Relaxed structures: Im-3m K(110) on C2/m Y2Si2O7(110)

4 cells of K(110) on 3 of Y2Si2O7(110), with [1-11] along [001]; the film is strained by +3.1% and −3.3% in the plane and +0.7% along its normal. The learned potential PET-MAD placed the film on the substrate, for up to three pairs of terminations. DFT then relaxed up to 6 Å on each side of the interface, with the rest of the substrate held and the rest of the film rigid, and the same atoms of each slab alone.

The interface (K16O84Si24Y24), relaxed in r2SCAN+rVV10:
148
Lattice="4.7177 0 0 -2.0977 16.8168 0 0 0 48" pbc="T T F"
O 4.326 2.728 6.952
O 3.627 8.333 6.952
O 2.928 13.939 6.952
O 2.838 0.401 7.213
O 2.138 6.006 7.213
O 1.439 11.612 7.213
Y 1.137 4.125 7.564
Y 0.437 9.73 7.564
Y -0.262 15.336 7.564
Si 3.5 1.703 7.896
Si 2.801 7.308 7.896
Si 2.102 12.914 7.896
O 2.367 2.684 8.623
O 1.668 8.289 8.623
O 0.969 13.895 8.623
O 4.453 1.182 9.153
O 3.753 6.787 9.153
O 3.054 12.393 9.153
O 0.442 4.527 9.565
O -0.257 10.133 9.565
O -0.957 15.739 9.565
Si 0.263 0.114 10.272
Si -0.436 5.719 10.272
Si -1.135 11.325 10.272
Y 1.892 3.091 10.766
Y 1.193 8.697 10.766
Y 0.493 14.303 10.766
O 3.042 5.031 11.065
O 2.343 10.637 11.065
O 1.643 16.242 11.065
O 1.179 1.02 11.272
O 0.48 6.625 11.272
O -0.219 12.231 11.272
O 3.34 2.363 12.416
O 0.746 4.017 12.446
O 2.641 7.969 12.416
O 0.047 9.623 12.446
O 1.942 13.575 12.416
O -0.652 15.228 12.446
Y 2.62 0.287 12.844
Y 1.921 5.892 12.844
Y 1.222 11.498 12.844
Si 4.264 3.363 13.317
Si 3.565 8.968 13.317
Si 2.866 14.574 13.317
O 3.34 4.506 14.026
O 2.641 10.112 14.026
O 1.942 15.717 14.026
O 0.261 2.48 14.492
O -0.438 8.086 14.492
O -1.137 13.691 14.492
O 1.9 0.454 14.958
O 1.201 6.06 14.958
O 0.502 11.666 14.958
Si 0.976 1.598 15.667
Si 0.277 7.204 15.667
Si -0.423 12.809 15.667
Y 2.62 4.674 16.14
Y 1.921 10.28 16.14
Y 1.222 15.885 16.14
O 4.494 0.944 16.538
O 3.795 6.549 16.538
O 3.095 12.155 16.538
O 1.9 2.597 16.568
O 1.201 8.203 16.568
O 0.502 13.809 16.568
O 4.039 3.926 17.8
O 1.445 5.58 17.829
O 3.34 9.532 17.8
O 0.746 11.185 17.829
O 2.641 15.137 17.8
O 0.047 16.791 17.829
Y 3.319 1.849 18.228
Y 2.62 7.455 18.228
Y 1.921 13.06 18.228
Si 0.246 4.925 18.701
Si -0.453 10.531 18.701
Si -1.153 16.136 18.701
O 0.021 0.463 19.409
O -0.678 6.069 19.409
O -1.378 11.675 19.409
O 0.96 4.043 19.875
O 0.261 9.649 19.875
O -0.438 15.254 19.875
O 2.599 2.017 20.342
O 1.9 7.623 20.342
O 1.201 13.228 20.342
Si 1.675 3.161 21.05
Si 0.976 8.766 21.05
Si 0.277 14.372 21.05
Y 4.019 0.631 21.523
Y 3.319 6.237 21.523
Y 2.62 11.842 21.523
O 0.475 2.506 21.922
O -0.224 8.112 21.922
O -0.923 13.717 21.922
O 2.599 4.16 21.951
O 1.9 9.765 21.951
O 1.201 15.371 21.951
O 0.026 5.522 23.065
O -0.657 11.104 23.059
O -1.363 16.715 23.131
O 2.882 1.526 23.277
O 2.188 7.12 23.307
O 1.511 12.692 23.305
Y 4.073 3.438 23.592
Y 3.362 9.04 23.619
Y 2.652 14.632 23.604
Si 1.669 0.826 24.101
Si 0.938 6.424 24.073
Si 0.264 11.991 24.069
O 0.776 1.986 24.839
O 0.065 7.578 24.839
O -0.602 13.173 24.798
O 1.468 5.272 25.114
O 0.769 10.856 25.141
O 0.201 16.594 25.191
O 3.54 3.793 25.72
O 2.875 9.458 25.78
O 2.18 14.965 25.762
Si 2.394 4.783 26.378
Si 1.69 10.406 26.444
Si 1.093 16.006 26.451
Y -1.27 13.539 26.828
Y 0.028 2.386 26.863
Y -0.671 7.963 26.886
O 3.039 6.058 27.117
O 2.225 11.76 27.149
O 3.94 0.4 27.216
O 1.559 3.824 27.381
O 0.875 9.416 27.434
O 0.149 15.099 27.401
K -0.86 16.508 29.438
K 2.504 4.895 29.647
K 1.244 12.521 29.77
K 1.363 8.893 30.072
K 1.122 2.541 33.235
K -0.419 6.778 33.506
K 1.246 15.229 33.459
K -1.38 11.11 33.575
K 0.038 0.525 37.259
K 3.052 4.73 37.259
K 1.348 8.934 37.259
K -0.356 13.138 37.259
K 1.546 2.626 41.029
K -0.158 6.83 41.029
K 2.856 11.034 41.029
K 1.153 15.239 41.029

The strained slab of Im-3m K(110) alone (K16), relaxed in r2SCAN+rVV10:
16
Lattice="4.7177 0 0 -2.0977 16.8168 0 0 0 25.6" pbc="T T F"
K 0.238 0.414 7.177
K 3.196 4.601 7.167
K 1.58 8.817 7.193
K -0.158 13.004 7.191
K -0.217 6.872 10.921
K 2.801 11.087 10.937
K 1.121 15.297 10.924
K 1.52 2.675 10.954
K 0.026 0.541 14.663
K 3.039 4.745 14.663
K 1.336 8.949 14.663
K -0.368 13.153 14.663
K 1.534 2.641 18.433
K -0.17 6.846 18.433
K 2.844 11.05 18.433
K 1.14 15.254 18.433
